Relaxed crystal structures

Zr3Mn2Ge3 (Cmcm), relaxed in r2SCAN:
{"group": "Cmcm", "cell": {"a": 3.893, "b": 10.838, "c": 13.371}, "sites": [["Zr", "8f", 0, 0.438, 0.1167], ["Zr", "4c", 0, 0.1451, 0.25], ["Mn", "8f", 0, 0.7275, 0.0868], ["Ge", "8f", 0, 0.1049, 0.0415], ["Ge", "4c", 0, 0.8484, 0.25]]}
